Relaxed surfaces of BaMg11Ag (C2/m)

Miller indices refer to the conventional cell with roughly a = 5.7 Å, b = 15.0 Å, c = 7.9 Å, beta = 109.5°. A slab's termination, or an adsorbate's site, needn't be the most stable one. Unless it was free, the lattice is the bulk crystal's, which may come from another functional.

A (001) slab (1 Ag, 1 Ba and 11 Mg atoms), relaxed in RPBE with the first 6 atoms held:
13
Lattice="5.9063 0 0 -2.9531 7.5339 0 0 0 21.598" pbc="T T F"
Mg -0.316 1.706 6.751
Mg 2.638 5.828 6.751
Mg 2.694 2.675 7.635
Mg -0.259 4.859 7.635
Mg 1.36 0 8.69
Ag 4.313 0 8.69
Mg -0.027 2.662 9.81
Mg 2.926 4.872 9.81
Mg 2.964 1.67 10.681
Mg 0.011 5.864 10.681
Ba 5.89 0 12.44
Mg 1.469 3.754 12.456
Mg 4.422 3.78 12.456

A (001) slab (1 Ag, 1 Ba and 11 Mg atoms), relaxed in RPBE with the first 7 atoms held:
13
Lattice="5.9063 0 0 -2.9531 7.5339 0 0 0 21.598" pbc="T T F"
Ba 5.895 0 6.655
Mg 1.466 3.75 6.677
Mg 4.419 3.784 6.677
Mg 2.971 1.636 8.367
Mg 0.018 5.898 8.367
Mg -0.05 2.653 9.347
Mg 2.903 4.88 9.347
Mg 1.384 0 10.447
Ag 4.318 0 10.404
Mg 2.702 2.681 11.466
Mg -0.251 4.853 11.466
Mg -0.315 1.707 12.35
Mg 2.638 5.827 12.35

A (001) slab with N added as an adsorbate (1 Ag, 1 Ba, 11 Mg and 1 N atoms), relaxed in RPBE with the first 7 atoms held:
14
Lattice="5.9063 0 0 -2.9531 7.5339 0 0 0 21.598" pbc="T T F"
Ba 5.895 0 6.655
Mg 1.466 3.75 6.677
Mg 4.419 3.784 6.677
Mg 2.971 1.636 8.367
Mg 0.018 5.898 8.367
Mg -0.05 2.653 9.347
Mg 2.903 4.88 9.347
Ag 4.634 0.052 9.831
Mg 1.583 0.025 10.796
N 3.592 5.776 11.074
Mg -0.934 4.554 11.821
Mg 4.293 1.568 12.129
Mg 1.558 2.878 12.102
Mg 1.906 5.987 12.163

A (001) slab with N added as an adsorbate (1 Ag, 1 Ba, 11 Mg and 1 N atoms), relaxed in RPBE with the first 7 atoms held:
14
Lattice="5.9063 0 0 -2.9531 7.5339 0 0 0 21.598" pbc="T T F"
Ba 5.895 0 6.655
Mg 1.466 3.75 6.677
Mg 4.419 3.784 6.677
Mg 2.971 1.636 8.367
Mg 0.018 5.898 8.367
Mg -0.05 2.653 9.347
Mg 2.903 4.88 9.347
Ag 1.591 7.5 10.043
Mg -1.489 7.232 10.675
Mg 2.139 2.485 11.569
N 0.262 3.367 11.683
Mg 1.163 5.269 11.675
Mg -1.524 4.361 11.868
Mg 5.214 1.583 12.16

A (001) slab with N added as an adsorbate (1 Ag, 1 Ba, 11 Mg and 1 N atoms), relaxed in RPBE with the first 6 atoms held:
14
Lattice="5.9063 0 0 -2.9531 7.5339 0 0 0 21.598" pbc="T T F"
Mg -0.316 1.706 6.751
Mg 2.638 5.828 6.751
Mg 2.694 2.675 7.635
Mg -0.259 4.859 7.635
Mg 1.36 0 8.69
Ag 4.313 0 8.69
Mg -0.335 2.619 9.81
Mg 2.848 4.954 9.776
Mg 2.763 1.603 10.793
Mg 0.244 5.884 10.867
N 2.176 5.206 11.762
Mg 3.938 4.084 12.321
Mg 1.052 3.632 12.51
Ba 2.816 7.498 12.585

A (001) slab (1 Ag, 1 Ba and 11 Mg atoms), relaxed in RPBE with the first 7 atoms held:
13
Lattice="5.9063 0 0 -2.9531 7.5339 0 0 0 21.598" pbc="T T F"
Ba 5.895 0 6.655
Mg 1.466 3.75 6.677
Mg 4.419 3.784 6.677
Mg 2.971 1.636 8.367
Mg 0.018 5.898 8.367
Mg -0.05 2.653 9.347
Mg 2.903 4.88 9.347
Ag 1.726 7.531 9.884
Mg 1.608 0.007 10.825
Mg -0.876 4.605 11.747
Mg 2.052 2.949 11.767
Mg 4.889 1.57 12.199
Mg 1.995 5.978 12.206

A (110) slab (2 Ag, 2 Ba and 22 Mg atoms), relaxed in RPBE with the first 11 atoms held:
26
Lattice="7.9919 0 0 1.0048 8.0294 0 0 0 24.7275" pbc="T T F"
Ba 0 0 11.604
Mg 3.996 0 11.604
Mg 5.473 2.823 11.616
Mg 0.502 4.015 11.604
Mg 3.524 5.206 11.591
Mg 6.371 5.73 13.111
Mg 2.519 2.156 13.426
Mg 5.366 0.771 14.243
Mg 7.489 3.054 14.209
Mg 1.621 5.337 14.176
Ag 3.996 7.069 14.209
Mg 8.624 7.921 8.145
Mg 4.513 3.954 8.581
Mg 3.83 7.204 8.846
Mg 1.615 5.075 8.937
Mg 7.378 2.862 8.965
Ag 5.16 1.022 9.216
Mg 6.556 5.9 9.754
Mg 2.475 2.189 9.912
Mg 4.49 3.947 14.909
Mg 0.549 0.361 15.366
Mg 3.434 0.878 16.571
Mg 1.522 3.265 16.554
Mg 3.039 6.026 16.832
Mg 6.335 2.115 16.91
Ba 6.962 6.07 16.929

A (110) slab (2 Ag, 2 Ba and 22 Mg atoms), relaxed in RPBE with the first 15 atoms held:
26
Lattice="7.9919 0 0 1.0048 8.0294 0 0 0 24.7275" pbc="T T F"
Mg 8.624 7.921 6.895
Mg 4.513 3.954 7.331
Mg 3.83 7.204 7.596
Mg 7.378 2.862 7.715
Mg 1.615 5.075 7.687
Ag 5.16 1.022 7.966
Mg 6.556 5.9 8.504
Mg 2.475 2.189 8.662
Mg 3.524 5.206 10.341
Ba 0 0 10.354
Mg 3.996 0 10.354
Mg 5.473 2.823 10.366
Mg 0.502 4.015 10.354
Mg 6.371 5.73 11.861
Mg 2.519 2.156 12.176
Mg 1.557 5.37 12.925
Ag 3.979 7.043 12.905
Mg 5.424 0.72 12.97
Mg 7.414 3.067 12.972
Mg 4.462 3.953 13.654
Mg 0.544 0.373 14.108
Mg 3.432 0.873 15.264
Mg 1.506 3.264 15.278
Mg 3.024 6.032 15.56
Mg 6.313 2.106 15.662
Ba 6.942 6.065 15.682

A (110) slab with N added as an adsorbate (2 Ag, 2 Ba, 22 Mg and 1 N atoms), relaxed in RPBE with the first 15 atoms held:
27
Lattice="7.9919 0 0 1.0048 8.0294 0 0 0 24.7275" pbc="T T F"
Mg 8.624 7.921 6.895
Mg 4.513 3.954 7.331
Mg 3.83 7.204 7.596
Mg 7.378 2.862 7.715
Mg 1.615 5.075 7.687
Ag 5.16 1.022 7.966
Mg 6.556 5.9 8.504
Mg 2.475 2.189 8.662
Mg 3.524 5.206 10.341
Ba 0 0 10.354
Mg 3.996 0 10.354
Mg 5.473 2.823 10.366
Mg 0.502 4.015 10.354
Mg 6.371 5.73 11.861
Mg 2.519 2.156 12.176
Ag 3.865 6.998 12.799
Mg 7.395 3.009 12.897
Mg 1.443 5.377 12.927
Mg 5.451 0.579 13.169
Mg 4.416 4.05 13.586
Mg 0.584 0.355 14.061
Mg 1.473 3.223 15.205
N 5.373 0.471 15.267
Mg 3.375 0.794 15.276
Mg 6.317 2.203 15.619
Mg 2.895 5.97 15.563
Ba 6.878 6.188 15.869

A (110) slab with N added as an adsorbate (2 Ag, 2 Ba, 22 Mg and 1 N atoms), relaxed in RPBE with the first 15 atoms held:
27
Lattice="7.9919 0 0 1.0048 8.0294 0 0 0 24.7275" pbc="T T F"
Mg 8.624 7.921 6.895
Mg 4.513 3.954 7.331
Mg 3.83 7.204 7.596
Mg 7.378 2.862 7.715
Mg 1.615 5.075 7.687
Ag 5.16 1.022 7.966
Mg 6.556 5.9 8.504
Mg 2.475 2.189 8.662
Mg 3.524 5.206 10.341
Ba 0 0 10.354
Mg 3.996 0 10.354
Mg 5.473 2.823 10.366
Mg 0.502 4.015 10.354
Mg 6.371 5.73 11.861
Mg 2.519 2.156 12.176
Ag 3.841 7.076 12.833
Mg 7.445 3.063 12.929
Mg 1.474 5.412 12.943
Mg 5.459 0.663 12.971
Mg 4.401 4.079 13.572
Mg 0.124 0.359 14.352
N 5.804 0.455 15.054
Mg 3.631 0.713 15.17
Mg 1.633 3.169 15.195
Mg 2.933 6.084 15.544
Mg 6.195 2.375 15.61
Ba 6.902 6.098 15.853

A (110) slab with N added as an adsorbate (2 Ag, 2 Ba, 22 Mg and 1 N atoms), relaxed in RPBE with the first 18 atoms held:
27
Lattice="7.9919 0 0 1.0048 8.0294 0 0 0 24.7275" pbc="T T F"
Ba 6.962 6.07 6.548
Mg 6.335 2.115 6.568
Mg 3.039 6.026 6.646
Mg 3.434 0.878 6.907
Mg 1.522 3.265 6.924
Mg 0.549 0.361 8.112
Mg 4.49 3.947 8.569
Mg 5.366 0.771 9.234
Mg 7.489 3.054 9.268
Mg 1.621 5.337 9.302
Ag 3.996 7.069 9.268
Mg 2.519 2.156 10.051
Mg 6.371 5.73 10.366
Ba 0 0 11.874
Mg 3.996 0 11.874
Mg 5.473 2.823 11.861
Mg 0.502 4.015 11.874
Mg 3.524 5.206 11.886
Mg 2.388 2.126 13.622
Mg 6.436 5.867 13.708
Ag 5.062 0.934 14.292
N 0.924 0.859 14.421
Mg 7.552 2.483 14.495
Mg 1.604 4.95 14.622
Mg 3.442 7.424 14.604
Mg 4.589 3.76 14.919
Mg 8.491 7.719 15.316

A (021) slab (2 Ag, 2 Ba and 22 Mg atoms), relaxed in RPBE with the first 12 atoms held:
26
Lattice="5.9063 0 0 0.234 10.6413 0 0 0 24.9641" pbc="T T F"
Mg 5.888 5.388 10.331
Mg 1.477 2.667 10.62
Mg 4.43 2.667 10.62
Mg 1.594 7.988 10.62
Ag 4.547 7.988 10.62
Mg 3.205 10.587 10.909
Mg 3.003 5.36 11.743
Mg 0.184 6.858 13.245
Mg 3.205 8.27 13.221
Ba 0 0 13.281
Mg 2.935 2.371 13.341
Mg 5.956 3.783 13.316
Ba 2.957 5.286 7.841
Mg 5.91 2.879 7.879
Mg 5.924 7.709 7.992
Mg 2.957 1.51 8.074
Mg 3.062 9.045 8.127
Mg 6.095 10.616 9.306
Mg 3.143 5.311 14.898
Mg 2.952 0.047 15.658
Ag 1.432 2.599 15.742
Mg 1.693 7.976 15.966
Mg 4.678 7.969 15.983
Mg 4.432 2.705 16.064
Mg 0.266 5.231 16.181
Mg 0.059 0.11 16.808

A (021) slab with N added as an adsorbate (2 Ag, 2 Ba, 22 Mg and 1 N atoms), relaxed in RPBE with the first 14 atoms held:
27
Lattice="5.9063 0 0 0.234 10.6413 0 0 0 24.9641" pbc="T T F"
Mg 0.059 0.11 6.906
Mg 0.266 5.231 7.533
Mg 4.432 2.705 7.651
Mg 1.693 7.976 7.748
Mg 4.678 7.969 7.731
Ag 1.432 2.599 7.972
Mg 2.952 0.047 8.056
Mg 3.143 5.311 8.816
Ba 0 0 10.433
Mg 2.935 2.371 10.373
Mg 5.956 3.783 10.398
Mg 0.184 6.858 10.469
Mg 3.205 8.27 10.493
Mg 3.003 5.36 11.971
Mg 3.231 10.597 12.73
Mg 1.477 2.643 13.048
Mg 4.445 2.661 13.022
Ag 4.53 7.928 13.039
Mg 1.543 8.039 13.041
Mg 5.887 5.372 13.551
Mg 6.111 10.626 14.523
Mg 3.143 9.09 15.48
Mg 2.996 1.546 15.582
N 0.172 5.358 15.663
Mg 5.893 7.416 15.686
Mg 5.898 3.299 15.75
Ba 2.869 5.344 15.917

A (021) slab with N added as an adsorbate (2 Ag, 2 Ba, 22 Mg and 1 N atoms), relaxed in RPBE with the first 18 atoms held:
27
Lattice="5.9063 0 0 0.234 10.6413 0 0 0 24.9641" pbc="T T F"
Mg 5.91 2.879 6.629
Ba 2.957 5.286 6.591
Mg 5.924 7.709 6.742
Mg 2.957 1.51 6.824
Mg 3.062 9.045 6.877
Mg 6.095 10.616 8.056
Mg 5.888 5.388 9.081
Mg 1.477 2.667 9.37
Mg 4.43 2.667 9.37
Mg 1.594 7.988 9.37
Ag 4.547 7.988 9.37
Mg 3.205 10.587 9.659
Mg 3.003 5.36 10.493
Ba 0 0 12.031
Mg 0.184 6.858 11.995
Mg 3.205 8.27 11.971
Mg 2.935 2.371 12.091
Mg 5.956 3.783 12.066
Mg 3.099 5.413 13.629
Mg 3.378 0.084 14.51
Ag 1.556 2.861 14.523
Mg 1.309 8.454 14.58
N 5.487 9.7 14.697
Mg 4.406 7.959 14.848
Mg 4.483 2.961 14.853
Mg 0.292 5.433 14.908
Mg 0.374 0.553 15.612

A (021) slab with N added as an adsorbate (2 Ag, 2 Ba, 22 Mg and 1 N atoms), relaxed in RPBE with the first 14 atoms held:
27
Lattice="5.9063 0 0 0.234 10.6413 0 0 0 24.9641" pbc="T T F"
Mg 0.059 0.11 6.906
Mg 0.266 5.231 7.533
Mg 4.432 2.705 7.651
Mg 1.693 7.976 7.748
Mg 4.678 7.969 7.731
Ag 1.432 2.599 7.972
Mg 2.952 0.047 8.056
Mg 3.143 5.311 8.816
Ba 0 0 10.433
Mg 2.935 2.371 10.373
Mg 5.956 3.783 10.398
Mg 0.184 6.858 10.469
Mg 3.205 8.27 10.493
Mg 3.003 5.36 11.971
Mg 3.341 10.556 12.756
Ag 4.505 7.788 12.938
Mg 1.54 2.607 13.12
Mg 4.501 2.641 13.053
Mg 1.569 7.994 13.203
Mg 5.915 5.3 13.404
Mg 0.334 10.52 14.673
N 1.363 8.774 15.109
Mg 3.13 1.648 15.678
Mg 5.765 7.597 15.7
Mg 3.228 9.196 15.651
Ba 2.945 5.381 15.783
Mg 0.073 2.995 15.851
